Relaxed surfaces of Nb2AlMn3 (P63/mmc)

Miller indices refer to the conventional cell with roughly a = 5.0 Å, c = 8.2 Å. A slab's termination, or an adsorbate's site, needn't be the most stable one. Unless it was free, the lattice is the bulk crystal's, which may come from another functional.

A (0001) slab (4 Al, 12 Mn and 8 Nb atoms, net moment 0.8 μB), relaxed in r2SCAN with the first 8 atoms held:
24
Lattice="4.9324 0 0 -2.3276 4.3487 0 0 0 29.777" pbc="T T F"
Nb 2.5 1.457 13.048
Al 0 0 13.587
Nb 0.105 2.892 14.125
Mn 1.274 0.749 15.652
Mn 3.656 0.765 15.652
Mn 2.546 2.872 15.652
Nb 0.105 2.892 17.179
Al 0 0 17.718
Mn 1.258 0.733 7.353
Mn 3.685 0.747 7.407
Mn 2.552 2.894 7.353
Nb 0.104 2.892 8.916
Al -2.321 4.345 9.477
Nb 2.499 1.458 9.988
Mn 0.07 1.471 11.52
Mn -1.045 3.58 11.518
Mn 1.341 3.593 11.52
Nb 2.491 1.462 18.237
Mn 0.043 1.473 19.773
Mn -1.114 3.622 19.825
Mn 1.326 3.616 19.773
Nb 2.418 1.506 21.202
Al 4.834 0.059 22.031
Nb 0.005 2.952 22.037

A (0001) slab (8 Al, 24 Mn and 16 Nb atoms), relaxed in r2SCAN:
48
Lattice="5.0692 0 0 0 8.4628 0 0 0 31.3043" pbc="T T F"
Al 0 8.346 7.336
Nb 2.535 7.341 8.245
Nb 0 2.485 8.274
Mn 1.268 4.907 9.358
Mn 3.801 4.907 9.358
Mn 1.282 0.71 9.452
Mn 3.787 0.71 9.452
Mn 2.535 2.758 9.497
Mn 0 6.958 9.497
Nb 0 2.848 10.992
Nb 2.535 7.063 10.994
Al 0 0.022 11.517
Al 2.535 4.262 11.532
Nb 2.535 1.403 12.039
Nb 0 5.635 12.06
Mn 0 1.488 13.596
Mn 1.237 3.525 13.588
Mn 3.832 3.525 13.588
Mn 2.535 5.726 13.603
Mn 1.297 7.759 13.582
Mn 3.772 7.759 13.582
Nb 2.535 1.395 15.104
Nb 0 5.628 15.11
Al 0 0.001 15.649
Al 2.535 4.231 15.655
Nb 0 2.837 16.2
Nb 2.535 7.066 16.195
Mn 1.297 0.706 17.716
Mn 3.772 0.706 17.716
Mn 2.535 2.743 17.708
Mn 1.237 4.936 17.723
Mn 3.832 4.936 17.723
Mn 0 6.968 17.702
Nb 2.535 7.06 19.244
Nb 0 2.828 19.265
Al 2.535 4.209 19.787
Al 0 8.432 19.772
Nb 2.535 1.383 20.313
Nb 0 5.631 20.31
Mn 0 1.473 21.807
Mn 2.535 5.736 21.807
Mn 1.253 3.521 21.852
Mn 3.817 3.521 21.852
Mn 1.266 7.787 21.946
Mn 3.803 7.787 21.946
Nb 2.535 1.747 23.03
Nb 0 5.354 23.059
Al 2.535 4.349 23.968

A (11-20) slab (10 Al, 30 Mn and 20 Nb atoms), relaxed in r2SCAN:
60
Lattice="8.2621 0 0 0 8.7018 0 0 0 27.1394" pbc="T T F"
Mn 6.197 0.319 7.338
Mn 6.197 5.414 7.32
Al 0.023 4.206 8.519
Al 4.108 4.206 8.519
Mn 2.066 5.807 8.507
Mn 6.197 2.695 8.554
Nb 4.66 7.216 8.829
Nb 7.733 7.216 8.829
Nb 0.457 1.36 8.854
Nb 3.674 1.36 8.854
Mn 2.066 7.858 9.728
Mn 6.197 0.554 9.831
Mn 2.066 3.475 9.809
Mn 6.197 4.935 9.891
Mn 2.066 1.304 11.089
Nb 4.67 2.689 11.072
Nb 7.723 2.689 11.072
Nb 0.526 5.652 11.09
Nb 3.605 5.652 11.09
Mn 6.197 7.068 11.117
Al 0.005 8.546 11.169
Al 4.126 8.546 11.169
Mn 2.066 3.397 12.241
Mn 6.197 4.893 12.302
Mn 2.066 7.747 12.337
Mn 6.197 0.563 12.42
Mn 2.066 5.602 13.539
Nb 0.543 1.234 13.586
Nb 3.588 1.234 13.586
Mn 6.197 2.628 13.598
Al 0 4.115 13.569
Al 4.131 4.115 13.569
Nb 4.674 6.997 13.551
Nb 7.719 6.997 13.551
Mn 2.066 7.667 14.717
Mn 6.197 0.483 14.799
Mn 2.066 3.338 14.835
Mn 6.197 4.832 14.897
Mn 2.066 1.162 16.021
Nb 4.657 2.578 16.047
Nb 7.736 2.578 16.047
Mn 6.197 6.926 16.048
Al 4.137 8.387 15.968
Al 8.257 8.387 15.968
Nb 0.539 5.541 16.066
Nb 3.592 5.541 16.066
Mn 2.066 3.295 17.247
Mn 6.197 4.756 17.328
Mn 2.066 7.677 17.306
Mn 6.197 0.372 17.409
Nb 0.529 1.015 18.308
Nb 3.602 1.015 18.308
Nb 4.589 6.87 18.283
Nb 7.804 6.87 18.283
Mn 6.197 2.423 18.629
Al 4.154 4.024 18.618
Al 8.239 4.024 18.618
Mn 2.066 5.535 18.582
Mn 2.066 2.819 19.818
Mn 2.066 7.909 19.799

A (10-11) slab (6 Al, 18 Mn and 12 Nb atoms, net moment 0.7 μB), relaxed in r2SCAN with the first 12 atoms held:
36
Lattice="4.9324 0 0 2.3276 9.3367 0 0 0 25.7389" pbc="T T F"
Mn 3.879 3.109 11.238
Mn 1.328 3.102 11.253
Al 2.605 5.286 11.538
Mn 3.882 7.47 11.823
Mn 6.263 7.462 11.838
Nb 2.71 0.76 12.423
Mn 5.151 2.12 13.117
Nb 5.105 5.083 13.078
Al 2.605 8.941 13.462
Nb 2.71 3.463 13.846
Mn 2.663 6.426 13.807
Nb 5.105 7.786 14.501
Mn 6.042 4.996 7.382
Mn 3.612 5.068 7.391
Al 4.938 7.264 7.661
Mn 3.816 0.222 7.917
Mn 1.242 0.138 7.967
Nb 5.012 2.765 8.733
Nb 2.481 7.066 9.172
Mn 2.547 4.106 9.255
Al 2.58 1.622 9.65
Mn 5.001 8.442 9.915
Nb 5.032 5.494 10.038
Nb 0.166 0.48 10.65
Mn 1.53 1.073 15.11
Mn 3.912 1.053 15.082
Al 5.182 3.267 15.364
Mn 1.48 5.447 15.622
Mn 3.941 5.457 15.706
Nb 2.761 8.038 16.234
Nb 2.741 3.034 16.764
Mn 2.863 0.148 17.14
Al 5.267 6.955 17.393
Nb 0.414 1.462 17.453
Mn 5.274 4.299 17.81
Nb 2.864 5.614 17.916

A (11-22) slab (10 Al, 30 Mn and 20 Nb atoms), relaxed in r2SCAN:
60
Lattice="8.7018 0 0 -0.1572 9.6212 0 0 0 25.344" pbc="T T F"
Mn 1.487 5.312 7.313
Mn 1.088 0.114 8.256
Mn 3.754 4.793 8.329
Al -0.011 7.162 8.3
Mn 4.876 9.409 8.315
Nb 7.205 1.782 8.443
Al 4.352 2.237 8.384
Mn 7.96 4.687 8.394
Nb 5.843 6.691 8.429
Nb 1.542 2.819 8.913
Nb 2.867 7.404 8.883
Mn 7.236 8.935 9.346
Mn 5.891 4.031 9.558
Nb 1.561 5.396 10.261
Nb 3.039 0.563 10.385
Mn 8.102 3.425 10.501
Mn 0.781 8.221 10.493
Mn 5.168 8.265 10.502
Al 0.148 0.981 10.58
Mn 3.733 3.368 10.598
Al 4.421 5.813 10.612
Nb 5.992 1.478 10.811
Nb 7.314 6.293 10.826
Mn 1.63 2.774 11.64
Mn 2.947 7.617 11.598
Nb 5.988 4.13 12.389
Nb 7.314 8.898 12.419
Mn 3.8 2.17 12.648
Mn 0.87 7.012 12.588
Al 0.157 4.569 12.672
Mn 5.216 6.968 12.695
Al 4.429 9.38 12.672
Mn 8.146 2.126 12.756
Nb 1.702 0.24 12.924
Nb 3.028 5.008 12.954
Mn 6.069 1.521 13.745
Mn 7.386 6.364 13.704
Nb 1.702 2.845 14.517
Nb 3.024 7.66 14.532
Al 4.595 3.325 14.732
Mn 5.283 5.77 14.746
Mn 3.848 0.873 14.842
Mn 0.914 5.713 14.842
Al 0.166 8.158 14.764
Mn 8.235 0.918 14.851
Nb 5.977 8.575 14.958
Nb 7.455 3.743 15.083
Mn 3.125 5.107 15.785
Mn 1.78 0.203 15.997
Nb 7.474 6.319 16.43
Nb 6.149 1.734 16.46
Nb 3.173 2.447 16.915
Mn 1.056 4.45 16.949
Nb 1.811 7.356 16.9
Al 0.325 1.976 17.043
Mn 5.262 4.345 17.015
Al 4.664 6.901 16.959
Mn 3.983 9.351 17.028
Mn 7.928 9.024 17.087
Mn 7.529 3.826 18.03

A (10-12) slab (8 Al, 24 Mn and 16 Nb atoms), relaxed in r2SCAN:
48
Lattice="4.9324 0 0 -0.2773 11.9962 0 0 0 26.5528" pbc="T T F"
Mn 3.794 0.495 7.638
Nb 0.378 3.207 7.728
Mn 1.329 0.673 7.804
Mn -0.002 6.031 8.183
Nb 2.382 10.024 8.483
Al -0.059 8.515 8.673
Al 2.781 2.542 8.765
Mn -0.05 11.019 9.216
Nb 2.426 7.114 9.475
Mn 1.414 4.503 9.68
Mn 3.919 4.544 9.851
Nb 0.219 1.891 10.182
Nb 2.73 0.063 10.418
Mn 1.25 9.381 10.773
Mn 3.696 9.372 10.832
Nb 0.098 6.799 11.168
Mn 2.678 2.887 11.311
Al 2.576 5.389 11.786
Al 0.015 11.38 11.757
Mn 2.527 7.879 12.272
Nb 0.186 3.953 12.408
Mn 3.942 1.338 12.762
Mn 1.559 1.354 12.752
Nb 2.494 10.695 13.152
Nb 0.111 8.914 13.403
Mn 1.323 6.259 13.802
Mn 3.873 6.274 13.793
Nb 2.697 3.659 14.147
Mn 0.078 11.73 14.282
Al 0.306 2.223 14.769
Al 2.59 8.228 14.798
Mn 0.205 4.726 15.244
Nb 2.785 0.814 15.387
Mn 3.842 10.236 15.723
Mn 1.355 10.227 15.781
Nb 0.153 7.549 16.137
Nb 2.664 5.721 16.373
Mn 3.896 3.068 16.704
Mn 1.468 3.109 16.875
Nb 0.457 0.498 17.08
Mn 2.656 8.589 17.339
Al 0.101 5.07 17.79
Al 2.664 11.093 17.882
Nb 0.224 9.585 18.072
Mn 2.884 1.581 18.372
Mn 1.554 6.939 18.75
Nb 2.505 4.406 18.827
Mn 4.022 7.117 18.918

A (10-10) slab (6 Al, 18 Mn and 12 Nb atoms, net moment 0.8 μB), relaxed in r2SCAN with the first 12 atoms held:
36
Lattice="4.9324 0 0 0 8.2621 0 0 0 27.0776" pbc="T T F"
Al 2.605 0 11.739
Al 2.605 4.131 11.739
Mn 1.328 6.197 12.504
Mn 3.879 6.197 12.487
Nb 0.172 0.538 13.196
Mn 2.663 2.066 13.215
Nb 0.172 3.593 13.196
Nb 2.71 4.669 14.63
Mn 0.219 6.197 14.611
Nb 2.71 7.724 14.63
Mn 1.554 2.066 15.323
Mn 3.935 2.066 15.339
Al 0.044 0.081 7.451
Al 0.044 4.05 7.451
Mn 1.224 6.197 8.102
Mn 3.701 6.197 8.14
Mn 4.899 2.066 8.843
Nb 2.433 0.513 8.912
Nb 2.433 3.618 8.912
Mn 2.564 6.197 10.24
Nb 0.12 4.657 10.315
Nb 0.12 7.737 10.315
Mn 1.344 2.066 10.96
Mn 3.878 2.066 10.965
Al 0.28 4.134 16.083
Al 0.28 8.259 16.083
Mn 3.901 6.197 16.844
Mn 1.535 6.197 16.882
Nb 2.774 0.498 17.526
Nb 2.774 3.633 17.526
Mn 0.327 2.066 17.607
Nb 0.477 4.693 18.82
Nb 0.477 7.7 18.82
Mn 2.904 6.197 19.179
Mn 1.753 2.066 19.749
Mn 4.163 2.066 19.682

A (11-21) slab (10 Al, 30 Mn and 20 Nb atoms, net moment 1.7 μB), relaxed in r2SCAN with the first 21 atoms held:
60
Lattice="8.7018 0 0 4.2723 8.622 0 0 0 26.5959" pbc="T T F"
Nb 5.966 5.996 11.374
Al 8.859 6.508 11.54
Nb 11.752 7.02 11.706
Mn 3.798 4.181 12.114
Mn 7.381 8.49 12.12
Mn 8.135 4.157 12.196
Nb 7.48 1.325 12.58
Al 4.587 1.845 12.721
Nb 1.693 2.364 12.863
Mn 5.31 8.154 13.247
Mn 6.064 3.821 13.323
Mn 9.648 8.13 13.328
Nb 10.395 5.291 13.736
Al 4.587 5.803 13.902
Nb 7.48 6.315 14.068
Mn 8.227 3.476 14.476
Mn 11.811 7.786 14.482
Mn 3.863 3.452 14.558
Nb 3.208 0.62 14.942
Al 9.016 1.14 15.083
Nb 6.123 1.659 15.225
Mn 3.292 5.58 7.293
Mn 8.331 5.96 7.382
Al 4.348 3.175 7.941
Nb 7.222 2.725 8.128
Mn 5.014 0.734 8.431
Mn 1.088 1.092 8.371
Nb 10.15 3.836 8.382
Mn 5.939 5.219 8.506
Al 4.459 7.247 9.099
Nb 10.247 6.752 9.187
Nb 7.304 7.657 9.541
Mn 7.388 0.609 9.632
Mn 8.125 4.877 9.672
Mn 3.743 4.872 9.792
Nb 3.03 2.08 10.309
Al 8.84 2.515 10.413
Nb 5.979 3.06 10.474
Mn 0.942 0.2 10.923
Mn 5.328 0.256 10.876
Mn 10.32 4.526 10.971
Mn 9.712 7.503 15.62
Mn 1.789 3.103 15.715
Mn 5.375 7.431 15.693
Nb 6.146 4.602 16.116
Al 9.041 5.113 16.168
Nb 3.192 5.597 16.408
Mn 3.984 2.777 16.913
Mn 7.515 7.046 16.86
Mn 8.326 2.751 17.018
Nb 11.878 8.516 17.206
Nb 1.89 0.911 17.358
Al 4.679 0.439 17.538
Mn 5.399 6.802 18.032
Mn 9.781 6.677 18.073
Mn 6.281 2.373 18.195
Nb 10.63 4.054 18.233
Nb 7.693 4.97 18.51
Al 4.763 4.399 18.723
Mn 3.284 6.443 19.278

A (10-13) slab (10 Al, 30 Mn and 20 Nb atoms, net moment 0.8 μB), relaxed in r2SCAN with the first 20 atoms held:
60
Lattice="4.9324 0 0 2.0503 15.4423 0 0 0 26.2051" pbc="T T F"
Nb 2.223 10.825 10.951
Mn 3.381 13.506 11.061
Mn 5.932 13.52 11.053
Nb 2.5 0.691 11.205
Mn 4.874 4.563 11.835
Al 2.328 8.094 12.043
Mn 4.714 11.626 12.252
Nb 0.105 0.055 12.882
Mn 1.274 2.683 13.026
Mn 3.656 2.669 13.034
Nb 2.433 5.364 13.136
Al 4.655 13.979 13.207
Nb 4.827 7.151 13.278
Mn 3.604 9.846 13.379
Mn 5.986 9.832 13.388
Nb 2.223 12.46 13.532
Mn 2.546 0.889 14.162
Al 4.932 4.421 14.37
Mn 2.386 7.952 14.579
Nb 4.76 11.824 15.209
Al 2.14 15.126 7.398
Mn 2.338 3.591 7.509
Mn 5.835 10.044 8.26
Al 2.275 5.915 8.436
Mn 3.358 10.057 8.358
Nb 4.718 7.415 8.529
Mn 3.746 1.698 8.621
Mn 1.311 1.677 8.711
Nb 2.196 12.733 8.653
Nb 4.606 14.466 8.769
Nb 4.764 4.381 8.957
Mn 2.25 8.235 9.461
Al 4.673 11.799 9.691
Mn 2.142 15.296 9.93
Nb 2.436 3.727 10.539
Mn 1.087 6.316 10.719
Mn 3.579 6.344 10.671
Nb 4.763 9.039 10.846
Al 4.923 2.213 10.856
Mn 3.377 14.435 15.298
Mn 5.923 14.466 15.31
Nb 5.027 1.646 15.46
Nb 2.494 3.458 15.566
Al 2.341 10.313 15.551
Mn 1.239 6.186 15.688
Mn 3.677 6.165 15.741
Nb 4.827 8.775 15.871
Mn 2.224 12.684 16.582
Al 2.538 0.697 16.707
Mn 4.997 4.251 16.947
Nb 2.493 8.125 17.452
Nb 4.724 13.475 17.532
Mn 5.961 10.792 17.689
Nb 2.132 15.205 17.669
Mn 3.527 10.766 17.802
Nb 2.544 5.076 17.868
Mn 3.889 2.414 18.036
Al 4.99 6.574 17.97
Mn 1.414 2.454 18.169
Mn 4.944 8.885 18.926

A (20-21) slab (10 Al, 30 Mn and 20 Nb atoms, net moment 0.4 μB), relaxed in r2SCAN with the first 20 atoms held:
60
Lattice="4.9324 0 0 2.3276 17.0869 0 0 0 24.7991" pbc="T T F"
Nb 5.037 6.734 10.606
Al 2.605 2.888 11.101
Nb 2.5 16.13 11.596
Mn 3.882 9.075 11.938
Nb 5.037 11.77 11.931
Mn 2.663 0.515 12.003
Mn 1.331 9.071 11.954
Al 2.605 6.883 12.152
Mn 2.546 13.252 12.301
Nb 5.105 1.997 12.373
Mn 1.328 4.691 12.366
Mn 3.879 4.695 12.35
Nb 5.037 14.724 12.709
Al 2.605 10.878 13.204
Nb 5.105 7.033 13.698
Nb 2.71 2.673 14.034
Mn 3.882 17.066 14.041
Mn 2.663 8.505 14.106
Mn 6.263 17.061 14.057
Al 2.605 14.873 14.255
Mn 5.04 1.79 7.649
Nb 2.549 0.252 7.667
Mn 3.558 10.156 7.705
Mn 6.122 10.263 7.683
Al 4.957 7.908 7.937
Mn 4.856 14.499 7.907
Mn 1.168 5.577 8.036
Nb 2.318 12.933 7.981
Mn 3.68 5.656 8.119
Nb 2.53 2.999 8.33
Nb 2.411 15.961 8.612
Al 4.841 12.038 9.004
Nb 2.476 8.079 9.425
Mn 1.35 1.088 9.882
Mn 3.934 1.068 9.891
Nb 5.038 3.7 9.892
Mn 4.984 9.606 9.855
Al 4.937 15.998 10.079
Mn 2.553 5.258 10.163
Mn 6.205 13.803 10.208
Nb 2.474 11.125 10.259
Mn 3.674 13.848 10.295
Mn 5.149 4.16 14.447
Nb 5.097 10.065 14.439
Mn 3.862 12.695 14.45
Mn 6.241 12.687 14.438
Nb 2.718 5.669 14.863
Al 0.335 1.748 15.293
Nb 5.117 14.992 15.676
Mn 1.5 8.066 16.148
Nb 2.728 10.705 16.074
Mn 3.972 8.049 16.193
Nb 2.874 0.862 16.343
Al 5.183 5.828 16.379
Mn 2.667 16.418 16.389
Mn 3.996 3.506 16.614
Mn 1.632 3.606 16.6
Mn 5.17 12.325 16.645
Nb 2.733 13.567 16.666
Al 5.169 9.962 17.361

A (20-23) slab (14 Al, 42 Mn and 28 Nb atoms, net moment 2 μB), relaxed in r2SCAN with the first 34 atoms held:
84
Lattice="4.9324 0 0 2.0503 21.0536 0 0 0 27.6479" pbc="T T F"
Mn 1.277 8.58 11.712
Mn 3.658 8.57 11.725
Mn 4.714 19.065 11.765
Al 2.605 0.548 11.886
Mn 2.546 3.084 12.007
Mn 3.602 13.579 12.047
Mn 5.983 13.569 12.06
Nb 2.5 6.004 12.51
Al 2.328 15.664 12.739
Nb 2.223 20.276 12.696
Nb 2.433 11.052 12.782
Nb 5.037 4.27 12.969
Mn 5.986 17.749 13.432
Mn 3.604 17.759 13.419
Mn 4.991 7.191 13.472
Al 4.932 9.727 13.592
Mn 4.874 12.263 13.713
Mn 1.328 1.695 13.766
Mn 3.879 1.705 13.753
Nb 4.827 15.184 14.216
Al 2.605 3.79 14.446
Nb 2.5 8.402 14.403
Nb 4.76 20.232 14.489
Nb 2.433 13.45 14.675
Mn 1.331 5.875 15.138
Mn 3.882 5.885 15.125
Mn 2.386 16.37 15.178
Al 2.328 18.906 15.299
Mn 0.219 0.389 15.42
Mn 1.274 10.884 15.46
Mn 3.656 10.874 15.473
Nb 5.105 3.31 15.923
Nb 4.827 17.581 16.109
Al 4.932 12.969 16.152
Nb 4.498 20.568 7.696
Nb 2.343 4.649 8.112
Nb 2.195 18.927 8.128
Mn 4.978 0.693 8.194
Al 4.876 3.223 8.388
Mn 4.87 5.906 8.462
Mn 5.837 16.243 8.544
Mn 3.367 16.265 8.596
Nb 2.474 1.93 9.338
Nb 4.805 8.636 9.328
Al 4.672 18.365 9.327
Nb 4.751 13.826 9.597
Nb 2.469 6.957 9.717
Mn 2.36 9.855 9.88
Mn 3.393 20.46 10.039
Mn 5.934 20.469 10.049
Al 2.305 12.372 10.101
Mn 1.271 4.376 10.315
Mn 2.263 14.918 10.251
Mn 3.73 4.376 10.405
Nb 2.214 17.89 10.791
Nb 4.786 11.095 11.039
Nb 5.05 1.854 11.073
Al 4.956 6.468 11.052
Nb 4.75 16.152 11.294
Nb 5.044 8.358 16.199
Nb 2.713 1.587 16.421
Mn 3.686 15.081 16.838
Mn 6.172 15.087 16.8
Mn 2.656 4.529 16.914
Al 2.632 7.045 16.972
Mn 5.978 20.029 17.148
Mn 2.533 9.57 17.169
Mn 3.583 20.043 17.174
Nb 2.488 12.488 17.567
Nb 5.138 5.747 17.667
Nb 2.486 17.48 17.831
Al 0.246 1.115 17.873
Nb 5.043 10.79 18.148
Mn 1.585 3.212 18.569
Mn 4.084 3.29 18.585
Mn 4.975 13.717 18.614
Al 4.97 16.226 18.812
Mn 1.383 8.106 18.922
Mn 3.956 8.194 18.905
Mn 4.927 18.724 18.973
Nb 2.518 14.826 19.223
Al 2.583 10.316 19.594
Mn 3.903 12.416 20.269
Mn 1.463 12.486 20.293

A (21-30) slab (14 Al, 42 Mn and 28 Nb atoms), relaxed in r2SCAN:
84
Lattice="8.2621 0 0 0 13.2062 0 0 0 25.6305" pbc="T T F"
Mn 6.197 5.172 7.354
Mn 2.066 10.705 7.453
Mn 2.066 4.398 7.576
Nb 4.765 11.925 7.735
Nb 7.628 11.925 7.735
Al 0.011 9.148 7.859
Al 4.12 9.148 7.859
Mn 6.197 1.461 7.986
Mn 6.197 7.7 8.2
Mn 2.066 12.97 8.357
Nb 0.48 6.478 8.693
Nb 3.651 6.478 8.693
Mn 6.197 10.072 8.96
Nb 4.603 3.699 9.149
Nb 7.79 3.699 9.149
Mn 2.066 2.261 9.266
Mn 2.066 8.762 9.306
Al 4.151 0.762 9.561
Al 8.243 0.762 9.561
Mn 6.197 12.5 9.697
Mn 6.197 5.836 9.81
Mn 2.066 4.509 10.101
Nb 0.512 11.117 10.093
Nb 3.619 11.117 10.093
Mn 6.197 1.703 10.655
Nb 4.668 8.191 10.662
Nb 7.725 8.191 10.662
Mn 2.066 0.218 10.909
Mn 2.066 6.857 10.941
Al 4.135 5.428 11.268
Al 8.259 5.428 11.268
Mn 6.197 10.63 11.334
Mn 6.197 3.976 11.471
Nb 0.537 2.594 11.717
Nb 3.594 2.594 11.717
Mn 2.066 9.104 11.699
Nb 4.684 12.932 12.21
Nb 7.709 12.932 12.21
Mn 6.197 6.369 12.366
Mn 2.066 11.522 12.505
Mn 2.066 4.889 12.617
Al 0 10.08 12.816
Al 4.131 10.08 12.816
Mn 6.197 2.065 13.014
Mn 6.197 8.639 13.126
Mn 2.066 0.586 13.265
Nb 0.553 7.229 13.421
Nb 3.578 7.229 13.421
Nb 4.668 4.36 13.914
Nb 7.725 4.36 13.914
Mn 6.197 11.057 13.932
Mn 2.066 2.979 14.16
Mn 2.066 9.531 14.297
Al 0.004 1.527 14.363
Al 4.127 1.527 14.363
Mn 6.197 0.097 14.69
Mn 6.197 6.737 14.722
Mn 2.066 5.252 14.976
Nb 0.537 11.969 14.969
Nb 3.594 11.969 14.969
Mn 6.197 2.446 15.53
Nb 4.643 9.044 15.538
Nb 7.75 9.044 15.538
Mn 2.066 1.118 15.821
Mn 2.066 7.661 15.934
Al 0.019 6.193 16.071
Al 4.112 6.193 16.071
Mn 6.197 11.399 16.325
Mn 6.197 4.693 16.365
Nb 0.472 3.256 16.482
Nb 3.659 3.256 16.482
Mn 2.066 10.089 16.671
Nb 4.611 0.477 16.938
Nb 7.782 0.477 16.938
Mn 6.197 7.191 17.274
Mn 2.066 12.461 17.431
Mn 2.066 5.493 17.645
Al 4.142 11.012 17.772
Al 8.251 11.012 17.772
Nb 0.635 8.236 17.896
Nb 3.497 8.236 17.896
Mn 6.197 2.557 18.055
Mn 6.197 9.456 18.178
Mn 2.066 1.783 18.277

A (11-23) slab (12 Al, 36 Mn and 24 Nb atoms, net moment 4.2 μB), relaxed in r2SCAN with the first 29 atoms held:
72
Lattice="8.7018 0 0 4.1152 11.0882 0 0 0 25.8046" pbc="T T F"
Nb 7.323 4.905 10.964
Mn 5.153 6.919 11.004
Mn 1.635 1.322 11.063
Mn 9.491 6.862 11.068
Nb 11.595 8.825 11.165
Al 8.702 9.235 11.514
Nb 5.808 9.644 11.863
Mn 3.798 0.519 11.96
Mn 8.135 0.462 12.024
Mn 2.952 6.059 11.965
Nb 5.966 2.476 12.064
Al 8.859 2.869 12.432
Nb 3.051 3.261 12.801
Mn 9.583 5.275 12.841
Mn 5.218 5.218 12.904
Mn 10.18 10.766 12.9
Nb 7.323 7.181 13.001
Al 4.429 7.591 13.351
Nb 10.238 8 13.7
Mn 7.381 4.415 13.801
Mn 12.343 9.963 13.797
Nb 1.693 0.832 13.901
Mn 7.978 9.906 13.861
Al 4.587 1.225 14.269
Nb 7.48 1.617 14.638
Mn 5.31 3.631 14.678
Mn 9.648 3.574 14.741
Mn 5.907 9.122 14.737
Nb 3.051 5.537 14.838
Mn 10.274 4.702 7.318
Al 4.407 1.211 7.883
Nb 7.233 1.363 7.925
Mn 3.805 3.842 8.178
Mn 11.436 9.444 8.176
Mn 8.076 3.904 8.303
Nb 1.618 2.008 8.445
Nb 5.888 5.751 8.619
Al 8.747 6.266 8.682
Mn 5.088 8.466 9.024
Mn 5.932 2.949 9.243
Nb 2.958 6.511 9.164
Mn 9.414 8.682 9.159
Nb 7.133 10.524 9.536
Al 4.309 10.875 9.609
Nb 5.958 0.189 10.076
Mn 8.085 2.168 10.111
Mn 7.228 7.69 10.109
Mn 3.751 2.11 10.178
Nb 1.577 4.167 10.223
Al 4.448 4.504 10.603
Al 8.865 5.971 15.174
Nb 5.966 6.339 15.449
Mn 3.129 2.776 15.639
Mn 3.654 8.259 15.69
Mn 8.051 8.284 15.69
Nb 10.221 10.237 15.744
Al 4.427 10.698 16.064
Nb 7.326 11.01 16.381
Nb 7.505 3.845 16.467
Mn 5.377 1.889 16.614
Mn 1.054 2.006 16.633
Mn 10.266 7.401 16.706
Al 4.677 4.334 17.089
Nb 1.807 4.764 17.12
Nb 5.962 8.666 17.274
Mn 7.628 1.14 17.611
Mn 7.949 6.394 17.614
Mn 3.879 6.694 17.627
Al 8.726 8.989 18.023
Nb 11.632 9.408 18.012
Mn 1.315 0.059 18.49
Mn 5.376 0.271 18.484
